Relaxed structures: I4/mcm Pt3Ge(101) on Fm-3m Au(100)

3 cells of Pt3Ge(101) on 10 of Au(100), with [1-1-1] along [011]; the film is strained by +4.3% and +0.9% in the plane and −2.8% along its normal. The learned potential PET-MAD placed the film on the substrate, for up to three pairs of terminations. DFT then relaxed up to 6 Å on each side of the interface, with the rest of the substrate held and the rest of the film rigid, and the same atoms of each slab alone.

The interface (60 Au, 18 Ge and 54 Pt atoms), relaxed in r2SCAN+rVV10:
132
Lattice="-5.8147 0 0 -2.9074 -14.5368 0 0 0 38.4" pbc="T T F"
Au -7.266 -13.089 7.259
Au -4.358 -13.089 7.259
Au -7.266 -10.182 7.259
Au -4.358 -10.182 7.259
Au -7.266 -7.275 7.259
Au -4.358 -7.275 7.259
Au -4.358 -4.367 7.259
Au -1.451 -4.367 7.259
Au -4.358 -1.46 7.259
Au -1.451 -1.46 7.259
Au -5.814 -11.637 9.296
Au -2.906 -11.637 9.296
Au -5.814 -8.729 9.296
Au -2.906 -8.729 9.296
Au -5.814 -5.822 9.296
Au -2.906 -5.822 9.296
Au -5.814 -2.915 9.296
Au -2.906 -2.915 9.296
Au -5.814 -0.007 9.296
Au -2.906 -0.007 9.296
Au -7.262 -13.08 11.364
Au -4.354 -13.08 11.364
Au -7.262 -10.173 11.364
Au -4.354 -10.173 11.364
Au -7.262 -7.265 11.364
Au -4.354 -7.265 11.364
Au -4.354 -4.358 11.364
Au -1.447 -4.358 11.364
Au -4.354 -1.451 11.364
Au -1.447 -1.451 11.364
Au -8.715 -14.527 13.412
Au -5.818 -11.643 13.406
Au -2.92 -11.64 13.421
Au -5.805 -8.693 13.389
Au -2.914 -8.701 13.398
Au -5.805 -5.82 13.425
Au -2.894 -5.819 13.418
Au -5.807 -2.908 13.403
Au -2.9 -2.907 13.404
Au -2.905 0 13.417
Au -4.412 -10.207 15.441
Au -7.28 -10.137 15.363
Au -4.361 -1.443 15.444
Au -4.387 -13.097 15.479
Au -7.277 -13.025 15.513
Au -7.263 -7.265 15.527
Au -4.348 -7.259 15.488
Au -4.343 -4.363 15.451
Au -1.439 -4.392 15.452
Au -1.45 -1.473 15.453
Au -2.95 -8.864 17.442
Au -5.754 -8.726 17.509
Au -5.847 -2.966 17.478
Au -2.885 -2.905 17.492
Au -5.793 -0.006 17.458
Au -2.932 -0.027 17.487
Au -5.771 -5.833 17.596
Au -2.892 -5.785 17.553
Au -4 -11.667 17.805
Au -6.992 -11.382 17.766
Pt -4.29 -4.244 19.547
Pt -4.344 -13.954 19.696
Pt -7.292 -9.159 19.725
Ge -2.806 -7.111 19.759
Pt -1.416 -4.895 19.848
Ge -5.709 -11.968 19.892
Pt -4.329 -9.727 19.868
Ge -5.595 -2.185 19.875
Pt -4.335 -0.027 19.903
Pt -5.345 -7.118 20.042
Pt -2.335 -2.195 20.074
Pt -2.459 -11.952 20.175
Pt -3.22 -5.742 21.776
Ge -5.723 -5.356 21.81
Pt -6.078 -10.577 21.856
Ge -2.791 -10.159 21.883
Pt -0.28 -0.878 21.882
Ge -2.779 -0.487 21.857
Pt -4.368 -3.167 22.096
Pt -4.308 -12.82 22.179
Pt -7.237 -7.972 22.165
Pt -4.382 -8.25 22.39
Pt -1.497 -3.428 22.393
Pt -7.264 -13.107 22.459
Pt -4.128 -10.721 23.899
Pt -1.23 -5.87 23.872
Pt -4.117 -1.07 23.869
Ge -5.895 -8.916 24.241
Ge -3.002 -4.082 24.243
Ge -2.984 -13.804 24.277
Pt -7.166 -11.052 24.313
Pt -4.267 -6.21 24.282
Pt -1.361 -1.388 24.312
Pt -5.519 -13.271 24.617
Pt -2.611 -8.426 24.617
Pt -5.518 -3.58 24.617
Pt -3.134 -12.173 26.06
Pt -6.041 -7.327 26.06
Pt -3.134 -2.481 26.06
Pt -7.271 -14.415 26.477
Ge -5.645 -11.752 26.52
Pt -4.364 -9.569 26.477
Ge -2.738 -6.907 26.52
Pt -1.457 -4.724 26.477
Ge -5.645 -2.061 26.52
Pt -7.379 -9.908 26.808
Pt -4.472 -5.063 26.808
Pt -1.565 -0.217 26.808
Pt -7.287 -12.331 28.295
Pt -4.38 -7.485 28.295
Pt -1.473 -2.639 28.295
Pt -4.389 -12.62 28.508
Pt -7.297 -7.774 28.508
Pt -4.389 -2.928 28.508
Ge -3.001 -10.397 28.852
Pt -5.478 -9.961 28.941
Ge -5.908 -5.552 28.852
Pt -2.571 -5.115 28.941
Ge -3.001 -0.706 28.852
Pt -5.478 -0.269 28.941
Pt -6.251 -13.506 30.599
Pt -3.344 -8.661 30.599
Pt -6.251 -3.815 30.599
Pt -7.283 -10.871 30.769
Pt -4.376 -6.025 30.769
Pt -1.468 -1.179 30.769
Pt -4.244 -11.577 30.975
Pt -7.151 -6.731 30.975
Pt -4.244 -1.886 30.975
Ge -2.946 -13.619 31.095
Ge -5.854 -8.774 31.095
Ge -2.946 -3.928 31.095

The strained slab of I4/mcm Pt3Ge(101) alone (18 Ge and 54 Pt atoms), relaxed in r2SCAN+rVV10:
72
Lattice="-5.8147 0 0 -2.9074 -14.5368 0 0 0 25.6" pbc="T T F"
Ge -5.768 -11.873 7.126
Ge -2.857 -7.031 7.127
Ge -5.768 -2.182 7.126
Pt -4.501 -13.95 7.174
Pt -7.405 -9.108 7.174
Pt -4.501 -4.258 7.174
Pt -4.37 -9.776 7.353
Pt -1.465 -4.931 7.353
Pt -4.372 -0.084 7.352
Pt -2.459 -11.955 7.535
Pt -5.365 -7.111 7.536
Pt -2.459 -2.265 7.536
Pt -6.135 -10.613 9.264
Ge -2.814 -10.21 9.281
Pt -3.23 -5.767 9.263
Ge -5.723 -5.364 9.279
Pt -0.322 -0.921 9.263
Ge -2.815 -0.518 9.279
Pt -4.304 -12.815 9.603
Pt -7.213 -7.97 9.602
Pt -4.305 -3.124 9.602
Pt -7.259 -13.117 9.847
Pt -4.353 -8.272 9.848
Pt -1.444 -3.426 9.848
Pt -4.161 -10.73 11.332
Pt -1.254 -5.885 11.331
Pt -4.16 -1.039 11.331
Ge -3.022 -13.763 11.648
Ge -5.93 -8.917 11.648
Ge -3.023 -4.071 11.647
Pt -7.188 -11.06 11.745
Pt -4.281 -6.214 11.745
Pt -1.373 -1.369 11.746
Pt -5.55 -13.283 12.05
Pt -2.643 -8.438 12.05
Pt -5.55 -3.592 12.05
Pt -3.165 -12.185 13.494
Pt -6.073 -7.339 13.494
Pt -3.165 -2.494 13.494
Pt -7.303 -14.427 13.91
Pt -4.396 -9.581 13.91
Pt -1.488 -4.736 13.91
Ge -5.676 -11.764 13.954
Ge -2.769 -6.919 13.954
Ge -5.676 -2.073 13.954
Pt -7.411 -9.92 14.241
Pt -4.503 -5.075 14.241
Pt -1.596 -0.229 14.241
Pt -7.319 -12.343 15.728
Pt -4.412 -7.497 15.728
Pt -1.504 -2.651 15.728
Pt -4.421 -12.632 15.941
Pt -7.328 -7.786 15.941
Pt -4.421 -2.94 15.941
Ge -3.032 -10.409 16.285
Ge -5.94 -5.564 16.285
Ge -3.032 -0.718 16.285
Pt -5.51 -9.973 16.374
Pt -2.603 -5.127 16.374
Pt -5.51 -0.281 16.374
Pt -6.283 -13.518 18.032
Pt -3.375 -8.673 18.032
Pt -6.283 -3.827 18.032
Pt -7.315 -10.883 18.202
Pt -4.407 -6.037 18.202
Pt -1.5 -1.192 18.202
Pt -4.275 -11.589 18.409
Pt -1.367 -6.744 18.409
Pt -4.275 -1.898 18.409
Ge -2.977 -13.631 18.528
Ge -5.885 -8.786 18.528
Ge -2.977 -3.94 18.528
